Relaxed structures from a DFT study of ZrCl4 adsorbed on bare β-Mo2N(001)

They can include metastable forms and reference structures, such as a clean host or a free molecule. Learned potentials proposed many of the starting structures, and made any amorphous part.

A slab (Cl4Mo64N32Zr), relaxed in r2SCAN+rVV10 with the first 48 atoms held:
101
Lattice="12.0144 0 0 0 12.0144 0 0 0 27" pbc="T T F"
Mo 3.004 0 5
Mo 9.011 0 5
Mo 0 3.004 5
Mo 6.007 3.004 5
Mo 3.004 6.007 5
Mo 9.011 6.007 5
Mo 0 9.011 5
Mo 6.007 9.011 5
N 4.505 1.502 5.111
N 10.513 1.502 5.111
N 1.502 4.505 5.111
N 7.509 4.505 5.111
N 4.505 7.509 5.111
N 10.513 7.509 5.111
N 1.502 10.513 5.111
N 7.509 10.513 5.111
Mo 0 0 5.221
Mo 6.007 0 5.221
Mo 3.004 3.004 5.221
Mo 9.011 3.004 5.221
Mo 0 6.007 5.221
Mo 6.007 6.007 5.221
Mo 3.004 9.011 5.221
Mo 9.011 9.011 5.221
Mo 1.502 1.502 6.975
Mo 7.509 1.502 6.975
Mo 4.505 4.505 6.975
Mo 10.513 4.505 6.975
Mo 1.502 7.509 6.975
Mo 7.509 7.509 6.975
Mo 4.505 10.513 6.975
Mo 10.513 10.513 6.975
N 3.004 0 7.085
N 9.011 0 7.085
N 0 3.004 7.085
N 6.007 3.004 7.085
N 3.004 6.007 7.085
N 9.011 6.007 7.085
N 0 9.011 7.085
N 6.007 9.011 7.085
Mo 4.505 1.502 7.196
Mo 10.513 1.502 7.196
Mo 1.502 4.505 7.196
Mo 7.509 4.505 7.196
Mo 4.505 7.509 7.196
Mo 10.513 7.509 7.196
Mo 1.502 10.513 7.196
Mo 7.509 10.513 7.196
N 7.507 7.511 9.045
N 4.507 10.512 9.045
N 1.497 1.507 9.082
N 7.504 1.489 9.071
N 4.51 4.519 9.071
N 10.517 4.501 9.082
N 1.515 7.514 9.072
N 10.499 10.508 9.071
Mo 11.993 0.002 9.188
Mo 3.001 3.025 9.188
Mo 9.012 2.983 9.188
Mo 0.021 6.005 9.188
Mo 6.029 6.035 9.156
Mo 3.032 9.034 9.157
Mo 8.982 8.989 9.156
Mo 5.985 11.987 9.155
Mo 2.99 0.014 9.305
Mo 9.031 0.021 9.3
Mo 0 3.004 9.312
Mo 6.007 3.004 9.296
Mo 2.983 5.987 9.3
Mo 9.024 5.994 9.305
Mo 0 9.011 9.296
Mo 6.007 9.011 9.325
Mo 4.508 1.519 10.955
Mo 10.515 1.505 10.96
Mo 1.499 4.503 10.96
Mo 7.506 4.489 10.956
Mo 10.53 7.512 10.955
Mo 1.484 10.51 10.956
Mo 1.522 1.482 11.063
Mo 7.541 1.573 11.057
Mo 4.474 4.436 11.057
Mo 10.492 4.526 11.063
Mo 1.432 7.478 11.057
Mo 4.496 7.5 11.053
Mo 7.486 7.534 11.126
Mo 4.527 10.488 11.126
Mo 7.517 10.522 11.053
Mo 10.582 10.544 11.057
N 6.002 0.085 11.244
N 6.012 5.923 11.246
N 2.917 9.015 11.247
N 9.096 9.007 11.246
N 0.011 0.033 11.396
N 2.971 2.992 11.396
N 9.043 3.016 11.396
N 12.003 5.975 11.396
Zr 6.006 9.012 13.194
Cl 4.256 7.259 13.56
Cl 7.761 7.257 13.622
Cl 4.251 10.768 13.62
Cl 7.758 10.763 13.559

A slab (Cl4Mo64N32Zr), relaxed in rev-vdW-DF2 with the first 48 atoms held:
101
Lattice="12.0456 0 0 0 12.0456 0 0 0 27.0702" pbc="T T F"
Mo 3.012 0 5.013
Mo 9.034 0 5.013
Mo 0 3.012 5.013
Mo 6.023 3.012 5.013
Mo 3.012 6.023 5.013
Mo 9.034 6.023 5.013
Mo 0 9.034 5.013
Mo 6.023 9.034 5.013
N 4.517 1.506 5.124
N 10.54 1.506 5.124
N 1.506 4.517 5.124
N 7.529 4.517 5.124
N 4.517 7.529 5.124
N 10.54 7.529 5.124
N 1.506 10.54 5.124
N 7.529 10.54 5.124
Mo 0 0 5.235
Mo 6.023 0 5.235
Mo 3.012 3.012 5.235
Mo 9.034 3.012 5.235
Mo 0 6.023 5.235
Mo 6.023 6.023 5.235
Mo 3.012 9.034 5.235
Mo 9.034 9.034 5.235
Mo 1.506 1.506 6.993
Mo 7.529 1.506 6.993
Mo 4.517 4.517 6.993
Mo 10.54 4.517 6.993
Mo 1.506 7.529 6.993
Mo 7.529 7.529 6.993
Mo 4.517 10.54 6.993
Mo 10.54 10.54 6.993
N 3.012 0 7.103
N 9.034 0 7.103
N 0 3.012 7.103
N 6.023 3.012 7.103
N 3.012 6.023 7.103
N 9.034 6.023 7.103
N 0 9.034 7.103
N 6.023 9.034 7.103
Mo 4.517 1.506 7.215
Mo 10.54 1.506 7.215
Mo 1.506 4.517 7.215
Mo 7.529 4.517 7.215
Mo 4.517 7.529 7.215
Mo 10.54 7.529 7.215
Mo 1.506 10.54 7.215
Mo 7.529 10.54 7.215
N 1.507 1.504 9.072
N 7.519 1.503 9.098
N 4.514 4.507 9.098
N 10.536 4.52 9.107
N 1.509 7.538 9.098
N 7.533 7.525 9.106
N 4.516 10.541 9.072
N 10.55 10.543 9.097
Mo 0.025 0.017 9.184
Mo 2.993 2.986 9.185
Mo 9.02 3.013 9.208
Mo 6.026 6.008 9.207
Mo 12.044 6.037 9.207
Mo 9.05 9.032 9.207
Mo 3.03 9.058 9.184
Mo 5.999 12.027 9.184
Mo 3.012 0 9.338
Mo 9.034 0 9.317
Mo 6.036 3.025 9.317
Mo 12.035 3.022 9.323
Mo 3.012 6.022 9.317
Mo 9.035 6.023 9.329
Mo 6.034 9.024 9.323
Mo 12.032 9.02 9.317
Mo 10.521 1.505 10.995
Mo 1.506 4.536 10.995
Mo 7.53 4.518 10.999
Mo 4.518 7.509 10.994
Mo 10.539 7.527 10.999
Mo 7.549 10.54 10.995
Mo 4.522 1.51 11.089
Mo 7.59 1.534 11.089
Mo 10.556 4.501 11.096
Mo 4.545 4.579 11.089
Mo 1.478 7.467 11.089
Mo 7.513 7.544 11.095
Mo 1.502 10.534 11.088
Mo 10.479 10.512 11.089
Mo 1.526 1.484 11.157
Mo 4.498 10.561 11.157
N 11.967 0.005 11.279
N 3.006 3.09 11.279
N 3.018 8.955 11.278
N 6.102 12.04 11.279
N 9.043 3.04 11.411
N 6.052 6.03 11.411
N 12.017 6.015 11.411
N 9.027 9.005 11.411
Zr 3.012 -0.001 13.241
Cl 1.256 1.759 13.649
Cl 4.767 1.75 13.592
Cl 1.258 10.292 13.592
Cl 4.768 10.284 13.649

A slab (Cl4Mo64N32Zr), relaxed in vdW-DF2 with the first 48 atoms held:
101
Lattice="12.3616 0 0 0 12.3616 0 0 0 27.7803" pbc="T T F"
Mo 3.091 0 5.144
Mo 9.271 0 5.144
Mo 0 3.091 5.144
Mo 6.181 3.091 5.144
Mo 3.091 6.181 5.144
Mo 9.271 6.181 5.144
Mo 0 9.271 5.144
Mo 6.181 9.271 5.144
N 4.635 1.545 5.259
N 10.817 1.545 5.259
N 1.545 4.635 5.259
N 7.726 4.635 5.259
N 4.635 7.726 5.259
N 10.817 7.726 5.259
N 1.545 10.817 5.259
N 7.726 10.817 5.259
Mo 0 0 5.372
Mo 6.181 0 5.372
Mo 3.091 3.091 5.372
Mo 9.271 3.091 5.372
Mo 0 6.181 5.372
Mo 6.181 6.181 5.372
Mo 3.091 9.271 5.372
Mo 9.271 9.271 5.372
Mo 1.545 1.545 7.177
Mo 7.726 1.545 7.177
Mo 4.635 4.635 7.177
Mo 10.817 4.635 7.177
Mo 1.545 7.726 7.177
Mo 7.726 7.726 7.177
Mo 4.635 10.817 7.177
Mo 10.817 10.817 7.177
N 3.091 0 7.29
N 9.271 0 7.29
N 0 3.091 7.29
N 6.181 3.091 7.29
N 3.091 6.181 7.29
N 9.271 6.181 7.29
N 0 9.271 7.29
N 6.181 9.271 7.29
Mo 4.635 1.545 7.404
Mo 10.817 1.545 7.404
Mo 1.545 4.635 7.404
Mo 7.726 4.635 7.404
Mo 4.635 7.726 7.404
Mo 10.817 7.726 7.404
Mo 1.545 10.817 7.404
Mo 7.726 10.817 7.404
N 1.547 1.542 9.321
N 4.634 10.819 9.321
Mo 0.037 0.028 9.439
N 7.708 1.537 9.352
Mo 3.063 3.054 9.438
N 4.627 4.617 9.352
N 10.813 4.64 9.364
N 1.555 7.745 9.352
N 7.729 7.721 9.364
Mo 3.119 9.307 9.437
N 10.834 10.824 9.352
Mo 6.145 12.333 9.439
Mo 9.251 3.09 9.46
Mo 0.001 6.202 9.46
Mo 6.181 6.159 9.46
Mo 9.293 9.271 9.46
Mo 3.091 0 9.63
Mo 9.271 0 9.601
Mo 6.211 3.12 9.606
Mo 12.346 3.106 9.613
Mo 3.091 6.18 9.601
Mo 9.272 6.181 9.621
Mo 12.332 9.241 9.606
Mo 6.197 9.255 9.613
Mo 10.8 1.534 11.3
Mo 7.729 4.638 11.307
Mo 1.557 4.652 11.3
Mo 4.625 7.709 11.3
Mo 10.814 7.723 11.306
Mo 7.744 10.827 11.299
Mo 4.643 1.552 11.406
Mo 7.812 1.598 11.397
Mo 10.84 4.612 11.407
Mo 4.688 4.723 11.397
Mo 1.493 7.639 11.397
Mo 7.703 7.749 11.407
Mo 1.539 10.808 11.405
Mo 10.731 10.764 11.397
Mo 1.577 1.512 11.471
Mo 4.605 10.85 11.47
N 6.277 0.002 11.571
N 3.092 3.184 11.569
N 3.09 9.177 11.568
N 12.266 12.359 11.571
N 9.29 3.131 11.729
N 6.222 6.199 11.73
N 12.322 6.162 11.73
N 9.253 9.23 11.728
Zr 3.091 -0.001 13.632
Cl 1.294 1.788 14.05
Cl 4.871 1.787 14.019
Cl 1.312 10.572 14.019
Cl 4.888 10.571 14.049
